Relaxed structures from a DFT study of one Ne atom on free-standing graphene with a six-atom hole (one ring)

They can include metastable forms, forms that only their symmetry keeps from distorting, and reference structures, such as a clean host or a free molecule. Many lattices were held, and may come from another functional. Learned potentials proposed many of the starting structures, and made any amorphous part.

A sheet (66 C and 1 Ne atoms), relaxed in r2SCAN+rVV10:
67
Lattice="14.7365 0 0 -7.3683 12.7622 0 0 0 14" pbc="T T F"
C 3.685 0.713 6.061
C 6.145 0.707 6.066
C 8.592 0.707 6.067
C 11.053 0.712 6.063
C 4.919 1.422 6.065
C 7.369 1.416 6.068
C 9.818 1.422 6.066
C 2.533 1.461 6.059
C 12.205 1.461 6.061
C 2.46 2.832 6.063
C 4.915 2.836 6.066
C 7.369 2.838 6.068
C 9.823 2.836 6.067
C 12.277 2.832 6.064
C 0 2.923 6.061
C -1.224 3.546 6.064
C 1.224 3.546 6.063
C 3.693 3.547 6.066
C 6.145 3.547 6.068
C 8.592 3.547 6.068
C 11.045 3.547 6.067
C -1.226 4.97 6.066
C 1.227 4.97 6.066
C 3.686 4.966 6.067
C 6.144 4.96 6.068
C 8.594 4.96 6.068
C 11.051 4.966 6.067
C -2.459 5.675 6.067
C 0 5.673 6.067
C 2.459 5.675 6.067
C 4.912 5.671 6.067
C 7.369 5.665 6.067
C 9.825 5.671 6.067
C -2.456 7.088 6.067
C 0 7.094 6.068
C 2.457 7.088 6.067
C 4.91 7.085 6.066
C 7.369 7.086 6.065
C 9.828 7.085 6.066
C -3.682 7.794 6.066
C -1.225 7.8 6.068
C 1.225 7.8 6.068
C 3.683 7.793 6.066
C 6.142 7.789 6.064
C 8.595 7.79 6.063
C -3.676 9.213 6.063
C -1.223 9.213 6.067
C 1.224 9.213 6.068
C 3.676 9.213 6.065
C 6.145 9.213 6.06
C 8.592 9.213 6.059
C 7.368 9.837 6.057
C -4.908 9.927 6.059
C -2.454 9.924 6.065
C 0 9.921 6.068
C 2.454 9.924 6.066
C 4.908 9.927 6.061
C -4.835 11.299 6.057
C -2.449 11.337 6.064
C 0 11.344 6.067
C 2.45 11.337 6.066
C 4.836 11.298 6.059
C -3.684 12.047 6.06
C 3.685 12.047 6.062
C -1.223 12.053 6.066
C 1.224 12.053 6.067
Ne -7.348 12.748 7.943

A sheet (66 C and 1 Ne atoms), relaxed in r2SCAN+rVV10:
67
Lattice="14.7365 0 0 -7.3683 12.7622 0 0 0 14" pbc="T T F"
Ne 14.73 0.005 6.05
C 3.686 0.713 7.948
C 6.146 0.708 7.945
C 8.593 0.708 7.944
C 11.054 0.713 7.948
C 4.92 1.423 7.946
C 7.369 1.417 7.944
C 9.819 1.423 7.945
C 2.533 1.462 7.949
C 2.461 2.833 7.947
C 4.915 2.837 7.945
C 7.369 2.839 7.943
C 9.823 2.837 7.944
C 12.278 2.833 7.948
C 0.001 2.924 7.949
C -1.223 3.547 7.947
C 1.225 3.547 7.947
C 3.693 3.548 7.945
C 6.146 3.548 7.943
C 8.592 3.548 7.943
C 11.045 3.548 7.945
C -1.226 4.971 7.945
C 1.227 4.971 7.945
C 3.687 4.967 7.944
C 6.144 4.961 7.943
C 8.594 4.961 7.943
C 11.052 4.967 7.944
C -2.458 5.676 7.944
C 0.001 5.674 7.944
C 2.46 5.675 7.944
C 4.912 5.672 7.943
C 7.369 5.666 7.943
C 9.826 5.672 7.943
C -2.456 7.089 7.943
C 0.001 7.095 7.943
C 2.458 7.089 7.943
C 4.91 7.086 7.943
C 7.369 7.087 7.944
C 9.828 7.086 7.944
C -3.682 7.795 7.944
C -1.224 7.801 7.943
C 1.226 7.801 7.943
C 3.683 7.794 7.944
C 6.143 7.79 7.944
C 8.596 7.791 7.945
C -3.675 9.214 7.945
C -1.222 9.214 7.943
C 1.224 9.214 7.943
C 3.677 9.214 7.945
C 6.145 9.214 7.947
C 8.593 9.215 7.947
C 7.369 9.838 7.949
C -4.908 9.928 7.948
C -2.453 9.925 7.945
C 0.001 9.922 7.943
C 2.455 9.925 7.944
C 4.909 9.928 7.947
C -4.835 11.3 7.95
C -2.449 11.338 7.946
C 0.001 11.345 7.944
C 2.451 11.338 7.945
C -3.683 12.048 7.949
C 3.685 12.048 7.948
C -1.222 12.054 7.945
C 1.224 12.054 7.944
C 12.206 1.462 7.95
C 4.837 11.3 7.95
